Relaxed structures from a DFT study of Cu on Re's site at the I2 stacking fault on (0001) in Re (P63/mmc)

They can include metastable forms and reference structures, such as a clean host or a free molecule. Learned potentials proposed many of the starting structures, and made any amorphous part.

A guest at one site (CuRe143), relaxed in r2SCAN:
144
Lattice="8.2762 -4.7783 0 0 9.5565 0 -1.3794 -0.7964 26.7764" pbc="T T T"
Re 6.895 -2.385 -0.001
Re 5.522 -0.004 -0.001
Re 6.894 2.394 -0.002
Re 2.757 4.784 -0.001
Re 5.52 4.774 -0.002
Re 1.382 7.164 -0.001
Re 6.895 -3.982 2.208
Re 2.757 -1.594 2.209
Re 4.136 0.796 2.209
Re 6.895 0.795 2.214
Re -0.002 3.185 2.209
Re 2.757 3.184 2.209
Re 4.136 5.574 2.214
Re -0.001 7.963 2.208
Re 5.515 -1.593 2.265
Re 1.377 0.795 2.275
Re 5.516 3.185 2.266
Re 1.378 5.573 2.265
Re 4.128 -2.39 4.464
Re 6.902 -2.39 4.461
Re -0.005 -0.003 4.458
Re 2.769 -0.002 4.459
Re 5.517 0.012 4.461
Re 1.382 2.399 4.459
Re 4.137 2.388 4.463
Re 6.91 2.388 4.462
Re -0.006 4.77 4.464
Re 2.769 4.772 4.461
Re 5.523 4.79 4.462
Re 1.381 7.173 4.461
Re 1.377 0.795 6.62
Re 6.899 -3.984 6.73
Re 2.758 -1.59 6.73
Re 5.519 -1.595 6.652
Re 4.133 0.793 6.729
Re 6.895 0.796 6.711
Re 0.003 3.184 6.73
Re 2.753 3.183 6.729
Re 5.514 3.183 6.653
Re 1.378 5.577 6.652
Re 4.137 5.573 6.711
Re -0.001 7.967 6.73
Re 4.143 -2.387 8.913
Re 6.883 -2.379 8.916
Re 0.022 0.012 8.925
Re 2.74 0.014 8.923
Re 5.521 -0.002 8.914
Re 1.382 2.366 8.923
Re 4.157 2.4 8.914
Re 6.896 2.39 8.914
Re 0.004 4.782 8.913
Re 2.758 4.782 8.914
Re 5.518 4.777 8.914
Re 1.381 7.15 8.916
Re 6.899 -3.985 11.138
Re 2.756 -1.589 11.14
Re 4.134 0.795 11.138
Re 0.002 3.182 11.14
Re 2.756 3.183 11.138
Re -0.002 7.967 11.138
Re 5.522 -1.597 11.182
Cu 1.379 0.796 11.154
Re 6.897 0.794 11.152
Re 5.51 3.181 11.183
Re 1.379 5.581 11.182
Re 4.136 5.576 11.152
Re 5.512 -3.188 13.38
Re 1.379 -0.79 13.372
Re 4.141 -0.796 13.372
Re 6.896 -0.793 13.38
Re 0.005 1.59 13.372
Re 2.755 1.59 13.374
Re 5.523 1.59 13.38
Re 1.381 3.984 13.372
Re 4.138 3.988 13.38
Re 6.895 3.981 13.372
Re -0.004 6.368 13.38
Re 2.761 6.369 13.38
Re 4.135 -2.389 15.606
Re 6.897 -2.392 15.616
Re -0.004 -0.002 15.61
Re 2.756 -0.003 15.622
Re 5.511 -0.002 15.617
Re 1.375 2.388 15.622
Re 4.131 2.385 15.605
Re 6.896 2.391 15.618
Re -0.002 4.775 15.606
Re 2.754 4.774 15.617
Re 5.518 4.776 15.618
Re 1.377 7.169 15.616
Re 5.516 -3.183 17.846
Re 1.38 -0.794 17.841
Re 4.141 -0.798 17.846
Re 6.899 -0.795 17.845
Re 0.002 1.592 17.841
Re 2.761 1.594 17.839
Re 5.518 1.596 17.845
Re 1.379 3.985 17.846
Re 4.141 3.98 17.845
Re 6.9 3.983 17.844
Re 0.002 6.369 17.846
Re 2.761 6.372 17.845
Re 4.135 -2.39 20.089
Re 6.894 -2.39 20.065
Re -0.003 -0.002 20.09
Re 2.757 -0.001 20.061
Re 5.515 -0.001 20.066
Re 1.377 2.388 20.061
Re 4.138 2.389 20.089
Re 6.896 2.388 20.064
Re -0.002 4.776 20.089
Re 2.757 4.777 20.066
Re 5.516 4.778 20.064
Re 1.378 7.165 20.065
Re 5.522 -3.185 22.309
Re 1.386 -0.796 22.31
Re 4.141 -0.791 22.309
Re 6.895 -0.797 22.31
Re 0.003 1.598 22.31
Re 2.758 1.592 22.31
Re 5.525 1.593 22.309
Re 1.385 3.981 22.309
Re 4.142 3.988 22.309
Re 6.896 3.982 22.311
Re 0.003 6.375 22.309
Re 2.757 6.37 22.31
Re 4.136 -2.391 24.513
Re -0.003 -0.002 24.51
Re 4.135 2.387 24.513
Re -0.002 4.777 24.513
Re 6.895 -2.39 24.552
Re 2.756 -0.002 24.554
Re 5.515 -0.001 24.55
Re 1.377 2.388 24.554
Re 6.894 2.387 24.553
Re 2.756 4.776 24.55
Re 5.514 4.777 24.553
Re 1.377 7.166 24.552
Re 2.768 -3.18 26.773
Re -1.371 -0.791 26.772
Re 1.378 -0.791 26.773
Re 0.004 1.589 26.773
Re 2.767 1.597 26.772
Re -1.37 3.987 26.773

A guest at one site (CuRe143), relaxed in r2SCAN:
144
Lattice="8.2762 -4.7783 0 0 9.5565 0 -1.3794 -0.7964 26.7764" pbc="T T T"
Re 4.141 -2.388 0.028
Re 0.002 0.001 0.042
Re 4.14 2.39 0.028
Re 0.002 4.78 0.028
Re 6.886 -3.979 2.231
Re 2.753 -1.592 2.236
Re 5.524 -1.591 2.235
Re 1.386 0.8 2.232
Re 4.134 0.787 2.233
Re 6.889 0.801 2.232
Re -0.002 3.181 2.236
Re 2.749 3.187 2.233
Re 5.518 3.186 2.238
Re 1.384 5.579 2.235
Re 4.138 5.565 2.232
Re -0.003 7.953 2.231
Re 4.133 -2.385 4.433
Re 0.001 0.001 4.362
Re 4.146 2.394 4.433
Re 0.001 4.771 4.433
Re 6.899 -2.392 4.493
Re 2.757 0.004 4.493
Re 5.519 0.002 4.47
Re 1.382 2.386 4.493
Re 6.903 2.393 4.493
Re 2.761 4.779 4.47
Re 5.524 4.782 4.493
Re 1.378 7.17 4.493
Re 6.914 -3.993 6.711
Re 2.775 -1.602 6.692
Re 5.519 -1.597 6.692
Re 1.361 0.786 6.711
Re 4.134 0.795 6.694
Re 6.898 0.799 6.695
Re 0 3.204 6.692
Re 2.756 3.183 6.694
Re 5.499 3.175 6.689
Re 1.377 5.578 6.692
Re 4.141 5.574 6.695
Re -0.001 7.984 6.711
Re 4.129 -2.381 8.923
Re 6.877 -2.406 8.895
Cu 0.002 0.001 8.928
Re 2.756 0.031 8.894
Re 5.521 0.002 8.905
Re 1.405 2.372 8.894
Re 4.153 2.398 8.922
Re 6.927 2.382 8.894
Re 0.003 4.766 8.923
Re 2.762 4.781 8.905
Re 5.526 4.808 8.894
Re 1.355 7.158 8.895
Re 6.9 -3.983 11.144
Re 1.379 0.796 11.144
Re 0 7.967 11.144
Re 2.761 -1.591 11.157
Re 5.518 -1.591 11.154
Re 4.141 0.794 11.154
Re 6.895 0.796 11.152
Re 0.002 3.186 11.157
Re 2.758 3.189 11.154
Re 5.514 3.184 11.158
Re 1.381 5.574 11.154
Re 4.137 5.573 11.152
Re 5.52 -3.187 13.365
Re 1.388 -0.8 13.383
Re 4.139 -0.798 13.37
Re 6.901 -0.795 13.358
Re 0.001 1.602 13.383
Re 2.758 1.592 13.355
Re 5.517 1.595 13.37
Re 1.378 3.984 13.37
Re 4.139 3.98 13.37
Re 6.89 3.978 13.366
Re 0 6.373 13.365
Re 2.761 6.374 13.358
Re 4.135 -2.392 15.626
Re 6.894 -2.389 15.621
Re -0.003 -0.002 15.622
Re 2.755 0.002 15.62
Re 5.517 -0.002 15.627
Re 1.38 2.385 15.62
Re 4.134 2.387 15.625
Re 6.897 2.392 15.621
Re -0.004 4.777 15.626
Re 2.757 4.778 15.627
Re 5.52 4.777 15.621
Re 1.378 7.165 15.621
Re 5.52 -3.185 17.832
Re 1.381 -0.796 17.83
Re 4.141 -0.796 17.834
Re 0.002 1.594 17.83
Re 5.517 1.593 17.83
Re 1.381 3.984 17.834
Re 4.138 3.982 17.83
Re 0.001 6.373 17.832
Re 6.899 -0.796 17.855
Re 2.759 1.593 17.858
Re 6.897 3.982 17.856
Re 2.76 6.372 17.855
Re 4.138 -2.388 20.081
Re 6.894 -2.395 20.08
Re 0.002 0.001 20.075
Re 2.755 -0.005 20.079
Re 5.511 0.001 20.079
Re 1.373 2.388 20.079
Re 4.141 2.391 20.081
Re 6.895 2.385 20.08
Re 0.001 4.778 20.081
Re 2.757 4.773 20.079
Re 5.512 4.779 20.08
Re 1.373 7.168 20.08
Re 5.519 -3.185 22.32
Re 1.381 -0.794 22.322
Re 4.14 -0.795 22.316
Re 6.898 -0.796 22.284
Re 0.002 1.593 22.322
Re 2.76 1.593 22.284
Re 5.519 1.594 22.32
Re 1.381 3.983 22.316
Re 4.14 3.983 22.32
Re 6.898 3.983 22.275
Re 0.001 6.372 22.32
Re 2.759 6.372 22.284
Re 4.13 -2.394 24.543
Re 6.894 -2.385 24.545
Re -0.007 -0.004 24.548
Re 2.756 0.003 24.545
Re 5.518 -0.005 24.545
Re 1.381 2.385 24.545
Re 4.129 2.384 24.544
Re 6.893 2.393 24.547
Re -0.008 4.773 24.543
Re 2.755 4.781 24.545
Re 5.519 4.773 24.547
Re 1.381 7.163 24.545
Re 5.52 -3.183 26.753
Re 1.382 -0.796 26.752
Re 4.141 -0.796 26.764
Re 0.002 1.595 26.752
Re 5.518 1.594 26.753
Re 1.381 3.984 26.764
Re 4.14 3.982 26.753
Re 0.003 6.372 26.753

A guest at one site (CuRe143), relaxed in r2SCAN:
144
Lattice="8.2762 -4.7783 0 0 9.5565 0 -1.3794 -0.7964 26.7764" pbc="T T T"
Re 6.902 -2.389 0.001
Re 5.519 0.009 -0.001
Re 8.273 -0.004 0.001
Re 4.139 2.39 0.003
Re 6.906 2.389 0
Re 2.767 4.775 -0.001
Re 5.522 4.787 0
Re 1.382 7.171 0.001
Re 4.134 7.167 0.001
Re 5.52 -1.597 2.214
Re 1.376 0.794 2.162
Re 6.894 0.795 2.245
Re 5.51 3.181 2.213
Re 1.377 5.579 2.214
Re 4.136 5.573 2.245
Re 6.898 -3.986 2.263
Re 2.756 -1.59 2.263
Re 4.132 0.793 2.263
Re 0.001 3.182 2.263
Re 2.753 3.182 2.263
Re -0.003 7.966 2.263
Re 4.138 -2.386 4.458
Re 6.885 -2.381 4.458
Re 0.017 0.01 4.472
Re 2.745 0.01 4.471
Re 5.517 0.001 4.46
Re 1.382 2.372 4.471
Re 4.154 2.399 4.457
Re 6.901 2.392 4.458
Re 0.003 4.777 4.458
Re 2.76 4.777 4.46
Re 5.521 4.78 4.458
Re 1.381 7.153 4.458
Re 6.903 -4.012 6.685
Re 2.778 -1.573 6.685
Re 5.532 -1.603 6.7
Cu 1.379 0.796 6.688
Re 4.128 0.765 6.685
Re 6.895 0.795 6.685
Re 0.027 3.192 6.685
Re 2.727 3.193 6.685
Re 5.498 3.174 6.701
Re 1.378 5.593 6.7
Re 4.136 5.574 6.685
Re -0.024 7.984 6.685
Re 4.138 -2.386 8.902
Re 6.894 -2.385 8.908
Re 0.011 0.006 8.891
Re 2.751 0.008 8.894
Re 5.518 0.003 8.902
Re 1.382 2.378 8.894
Re 4.147 2.394 8.908
Re 6.902 2.391 8.902
Re 0.002 4.777 8.902
Re 2.761 4.778 8.902
Re 5.521 4.782 8.902
Re 1.382 7.163 8.908
Re 6.902 -3.984 11.13
Re 2.757 -1.586 11.131
Re 4.131 0.795 11.131
Re 0.005 3.18 11.131
Re 2.754 3.18 11.131
Re 0 7.969 11.13
Re 5.526 -1.597 11.15
Re 1.38 0.797 11.205
Re 6.897 0.797 11.151
Re 5.508 3.18 11.151
Re 1.379 5.584 11.15
Re 4.138 5.575 11.151
Re 5.518 -3.186 13.374
Re 1.379 -0.8 13.373
Re 4.139 -0.796 13.369
Re 6.899 -0.796 13.371
Re -0.003 1.594 13.373
Re 2.763 1.595 13.375
Re 5.517 1.592 13.373
Re 1.38 3.982 13.369
Re 4.137 3.981 13.373
Re 6.897 3.982 13.367
Re 0 6.372 13.374
Re 2.76 6.373 13.371
Re 4.136 -2.391 15.629
Re 6.893 -2.389 15.622
Re -0.002 -0.001 15.627
Re 2.756 -0.001 15.615
Re 5.515 -0.003 15.619
Re 1.377 2.388 15.615
Re 4.137 2.389 15.632
Re 6.894 2.389 15.619
Re -0.002 4.777 15.629
Re 2.755 4.777 15.619
Re 5.515 4.776 15.619
Re 1.377 7.164 15.622
Re 5.521 -3.186 17.842
Re 1.382 -0.796 17.842
Re 4.14 -0.793 17.841
Re 6.898 -0.796 17.844
Re 0.002 1.595 17.842
Re 2.759 1.593 17.845
Re 5.521 1.592 17.842
Re 1.383 3.982 17.841
Re 4.139 3.985 17.842
Re 6.897 3.982 17.844
Re 0.001 6.374 17.842
Re 2.76 6.372 17.844
Re 4.137 -2.391 20.067
Re 6.896 -2.391 20.089
Re -0.001 -0.001 20.062
Re 2.757 -0.001 20.089
Re 5.515 -0.002 20.085
Re 1.377 2.388 20.089
Re 4.137 2.388 20.066
Re 6.894 2.388 20.089
Re -0.002 4.778 20.067
Re 2.756 4.777 20.085
Re 5.515 4.777 20.089
Re 1.377 7.167 20.089
Re 5.517 -3.182 22.311
Re 1.379 -0.793 22.31
Re 4.142 -0.798 22.311
Re 6.903 -0.793 22.309
Re 0.003 1.591 22.31
Re 2.764 1.596 22.307
Re 5.516 1.596 22.311
Re 1.38 3.986 22.311
Re 4.14 3.979 22.311
Re 6.903 3.985 22.31
Re 0.003 6.369 22.311
Re 2.765 6.374 22.309
Re 6.894 -2.391 24.534
Re 2.757 -0.001 24.533
Re 5.515 -0.002 24.54
Re 1.378 2.388 24.533
Re 6.893 2.387 24.533
Re 2.755 4.777 24.54
Re 5.514 4.776 24.533
Re 1.376 7.166 24.534
Re 4.135 -2.391 24.57
Re -0.003 -0.002 24.584
Re 4.135 2.387 24.57
Re -0.003 4.777 24.57
Re 1.388 -0.797 26.772
Re 0.004 1.601 26.772
Re 6.895 3.981 26.774

A guest at one site (CuRe143), relaxed in r2SCAN:
144
Lattice="8.2762 -4.7783 0 0 9.5565 0 -1.3794 -0.7964 26.7764" pbc="T T T"
Re 0.015 0.009 0.012
Re 2.748 0.01 0.013
Re 1.383 2.375 0.013
Re 6.902 2.391 -0.002
Re 5.522 4.782 -0.002
Re 6.903 -4.015 2.228
Re 2.776 -1.57 2.228
Re 5.531 -1.603 2.226
Cu 1.377 0.795 2.222
Re 4.127 0.764 2.228
Re 6.895 0.793 2.228
Re 0.028 3.189 2.228
Re 2.725 3.192 2.228
Re 5.498 3.174 2.226
Re 1.377 5.592 2.226
Re 4.135 5.575 2.228
Re -0.026 7.985 2.228
Re 4.138 -2.385 4.45
Re 0.018 0.01 4.433
Re 2.745 0.011 4.435
Re 1.382 2.372 4.435
Re 6.902 2.392 4.449
Re 0.003 4.776 4.45
Re 5.523 4.781 4.449
Re 6.889 -2.383 4.454
Re 5.516 0.002 4.45
Re 4.152 2.397 4.455
Re 2.76 4.776 4.45
Re 1.381 7.157 4.454
Re 6.898 -3.987 6.658
Re 2.758 -1.59 6.658
Re 5.522 -1.597 6.693
Re 4.133 0.792 6.659
Re 6.896 0.795 6.678
Re 0.002 3.183 6.658
Re 2.752 3.183 6.659
Re 5.509 3.181 6.693
Re 1.378 5.581 6.693
Re 4.137 5.574 6.678
Re -0.004 7.967 6.658
Re 1.378 0.795 6.76
Re 4.136 -2.389 8.902
Re 6.9 -2.388 8.899
Re -0.002 -0.001 8.906
Re 2.766 -0.001 8.906
Re 5.519 0.007 8.901
Re 1.382 2.396 8.906
Re 4.14 2.39 8.9
Re 6.904 2.389 8.901
Re -0.001 4.777 8.902
Re 2.765 4.776 8.901
Re 5.522 4.785 8.901
Re 1.382 7.169 8.899
Re 5.516 -1.591 11.14
Re 1.38 0.797 11.126
Re 5.519 3.186 11.14
Re 1.38 5.572 11.14
Re 6.894 -3.982 11.162
Re 2.759 -1.593 11.164
Re 4.14 0.798 11.162
Re 6.897 0.795 11.153
Re 0 3.186 11.164
Re 2.761 3.187 11.162
Re 4.137 5.575 11.153
Re -0.001 7.962 11.162
Re 5.516 -3.183 13.373
Re 1.379 -0.794 13.373
Re 4.14 -0.795 13.376
Re 6.895 -0.798 13.375
Re 0.002 1.591 13.373
Re 2.759 1.593 13.376
Re 5.52 1.595 13.374
Re 1.381 3.983 13.376
Re 4.141 3.983 13.374
Re 6.895 3.981 13.377
Re 0.002 6.369 13.373
Re 2.756 6.371 13.375
Re 4.136 -2.392 15.623
Re 6.896 -2.391 15.631
Re -0.002 -0.001 15.619
Re 2.757 -0.002 15.633
Re 5.515 0 15.629
Re 1.377 2.389 15.633
Re 4.135 2.387 15.622
Re 6.895 2.388 15.632
Re -0.003 4.778 15.623
Re 2.757 4.776 15.629
Re 5.515 4.778 15.632
Re 1.378 7.168 15.631
Re 5.518 -3.183 17.847
Re 1.38 -0.793 17.847
Re 4.141 -0.797 17.847
Re 6.9 -0.794 17.845
Re 0.003 1.592 17.847
Re 2.761 1.594 17.844
Re 5.517 1.595 17.847
Re 1.38 3.985 17.847
Re 4.139 3.981 17.847
Re 6.899 3.983 17.846
Re 0.002 6.37 17.847
Re 2.762 6.373 17.845
Re 4.136 -2.391 20.098
Re 6.895 -2.391 20.078
Re -0.002 -0.001 20.114
Re 2.758 -0.001 20.077
Re 5.516 -0.002 20.084
Re 1.378 2.389 20.077
Re 4.135 2.387 20.099
Re 6.894 2.388 20.077
Re -0.003 4.777 20.098
Re 2.757 4.778 20.084
Re 5.515 4.777 20.077
Re 1.377 7.166 20.078
Re 5.52 -3.184 22.315
Re 1.385 -0.796 22.31
Re 4.139 -0.79 22.314
Re 6.896 -0.799 22.316
Re 0.003 1.598 22.31
Re 2.761 1.594 22.318
Re 5.525 1.593 22.314
Re 1.385 3.98 22.314
Re 4.142 3.988 22.314
Re 6.895 3.981 22.313
Re 0.003 6.373 22.315
Re 2.756 6.371 22.316
Re 4.14 -2.393 24.54
Re -0.003 -0.002 24.486
Re 4.13 2.384 24.54
Re -0.003 4.782 24.54
Re 6.897 -2.394 24.572
Re 2.751 -0.004 24.573
Re 5.514 -0.002 24.554
Re 1.372 2.385 24.573
Re 6.893 2.392 24.573
Re 2.756 4.776 24.554
Re 5.518 4.774 24.573
Re 1.375 7.17 24.572
Re 2.758 -3.183 26.772
Re 5.509 -3.178 26.771
Re 4.138 -0.794 26.773
Re 2.773 1.601 26.77
Re -1.378 3.98 26.772
Re 1.382 3.981 26.773
Re 0.002 6.36 26.771

A guest at one site (CuRe143), relaxed in r2SCAN:
144
Lattice="8.2762 -4.7783 0 0 9.5565 0 -1.3794 -0.7964 26.7764" pbc="T T T"
Re 4.125 -2.379 -0.002
Cu 0.002 0.001 0
Re 4.157 2.4 -0.001
Re 0.003 4.762 -0.002
Re 6.906 -3.992 2.209
Re 2.765 -1.601 2.226
Re 5.518 -1.596 2.224
Re 1.363 0.787 2.208
Re 4.133 0.791 2.223
Re 6.893 0.798 2.224
Re -0.004 3.195 2.226
Re 2.751 3.183 2.223
Re 5.502 3.177 2.227
Re 1.377 5.577 2.224
Re 4.138 5.571 2.224
Re -0.004 7.977 2.209
Re 6.898 -2.393 4.427
Re 2.755 0.003 4.426
Re 5.518 0 4.445
Re 1.38 2.384 4.426
Re 6.901 2.392 4.427
Re 2.759 4.779 4.445
Re 5.522 4.78 4.427
Re 1.377 7.171 4.427
Re 4.134 -2.386 4.453
Re -0.001 -0.001 4.507
Re 4.143 2.392 4.453
Re 0 4.773 4.453
Re 6.891 -3.982 6.688
Re 2.756 -1.595 6.683
Re 5.518 -1.594 6.683
Re 1.379 0.796 6.686
Re 4.133 0.79 6.684
Re 6.89 0.798 6.684
Re -0.003 3.184 6.683
Re 2.751 3.185 6.684
Re 5.513 3.183 6.681
Re 1.379 5.576 6.683
Re 4.136 5.568 6.684
Re -0.003 7.959 6.688
Re 4.139 -2.388 8.895
Re 6.898 -2.387 8.907
Re 0.001 0 8.883
Re 2.76 0.001 8.908
Re 5.518 0 8.903
Re 1.381 2.39 8.908
Re 4.139 2.39 8.894
Re 6.897 2.39 8.909
Re 0.001 4.779 8.895
Re 2.759 4.779 8.903
Re 5.518 4.778 8.909
Re 1.382 7.168 8.907
Re 6.897 -3.981 11.155
Re 2.759 -1.592 11.155
Re 5.516 -1.595 11.156
Re 1.38 0.797 11.157
Re 4.139 0.796 11.155
Re 6.896 0.796 11.156
Re 0.001 3.185 11.155
Re 2.759 3.186 11.155
Re 5.514 3.184 11.156
Re 1.377 5.574 11.156
Re 4.138 5.574 11.156
Re 0.001 7.963 11.155
Re 5.52 -3.187 13.383
Re 1.381 -0.795 13.384
Re 4.139 -0.796 13.38
Re 6.898 -0.797 13.367
Re 0.002 1.594 13.384
Re 2.76 1.594 13.368
Re 5.519 1.594 13.383
Re 1.38 3.983 13.38
Re 4.139 3.982 13.383
Re 6.896 3.981 13.361
Re 0 6.374 13.383
Re 2.759 6.372 13.367
Re 4.135 -2.391 15.629
Re 6.896 -2.387 15.628
Re -0.002 -0.001 15.631
Re 2.758 0.003 15.629
Re 5.519 -0.002 15.629
Re 1.381 2.387 15.629
Re 4.134 2.387 15.629
Re 6.896 2.392 15.63
Re -0.003 4.777 15.629
Re 2.758 4.78 15.629
Re 5.52 4.776 15.63
Re 1.381 7.165 15.628
Re 5.522 -3.183 17.837
Re 1.384 -0.794 17.836
Re 4.142 -0.795 17.847
Re 0.004 1.595 17.836
Re 5.52 1.595 17.837
Re 1.382 3.984 17.847
Re 4.141 3.983 17.837
Re 0.004 6.374 17.837
Re 6.9 -0.794 17.868
Re 2.762 1.595 17.868
Re 6.9 3.984 17.885
Re 2.762 6.373 17.868
Re 4.143 -2.388 20.087
Re 6.895 -2.392 20.089
Re 0.006 0.003 20.086
Re 2.756 -0.007 20.087
Re 5.512 0.004 20.086
Re 1.372 2.39 20.087
Re 4.14 2.39 20.091
Re 6.896 2.383 20.084
Re 0.004 4.782 20.087
Re 2.76 4.771 20.086
Re 5.511 4.781 20.084
Re 1.376 7.168 20.089
Re 6.899 3.983 22.235
Re 5.521 -3.188 22.343
Re 1.379 -0.791 22.343
Re 4.141 -0.795 22.323
Re 6.899 -0.802 22.299
Re 0.005 1.59 22.343
Re 2.769 1.598 22.299
Re 5.525 1.596 22.342
Re 1.382 3.984 22.323
Re 4.145 3.987 22.342
Re 0 6.375 22.343
Re 2.755 6.376 22.299
Re 4.138 -2.394 24.545
Re 6.894 -2.378 24.543
Re 2.753 -0.003 24.548
Re 5.516 0.001 24.546
Re 1.374 2.386 24.548
Re 4.121 2.379 24.542
Re -0.005 4.78 24.545
Re 2.759 4.776 24.546
Re 1.388 7.159 24.543
Re -0.019 -0.011 24.564
Re 6.893 2.406 24.564
Re 5.53 4.767 24.564
Re 5.5 -3.208 26.767
Re 1.373 -0.763 26.767
Re 4.142 -0.797 26.768
Re 0.025 1.57 26.767
Re 5.551 1.586 26.767
Re 1.381 3.985 26.768
Re 4.149 4.014 26.767
Re -0.028 6.367 26.767
